Relaxed crystal structures

AcP (P63/mmc), relaxed in r2SCAN+rVV10:
{"group": "P6_3/mmc", "cell": {"a": 5.249, "c": 6.263}, "sites": [["Ac", "2c", "1/3", "2/3", 0.25], ["P", "2d", "1/3", "2/3", 0.75]]}

YN (P63/mmc), relaxed in r2SCAN+rVV10:
{"group": "P6_3/mmc", "cell": {"a": 4.009, "c": 4.896}, "sites": [["Y", "2c", "1/3", "2/3", 0.25], ["N", "2d", "1/3", "2/3", 0.75]]}
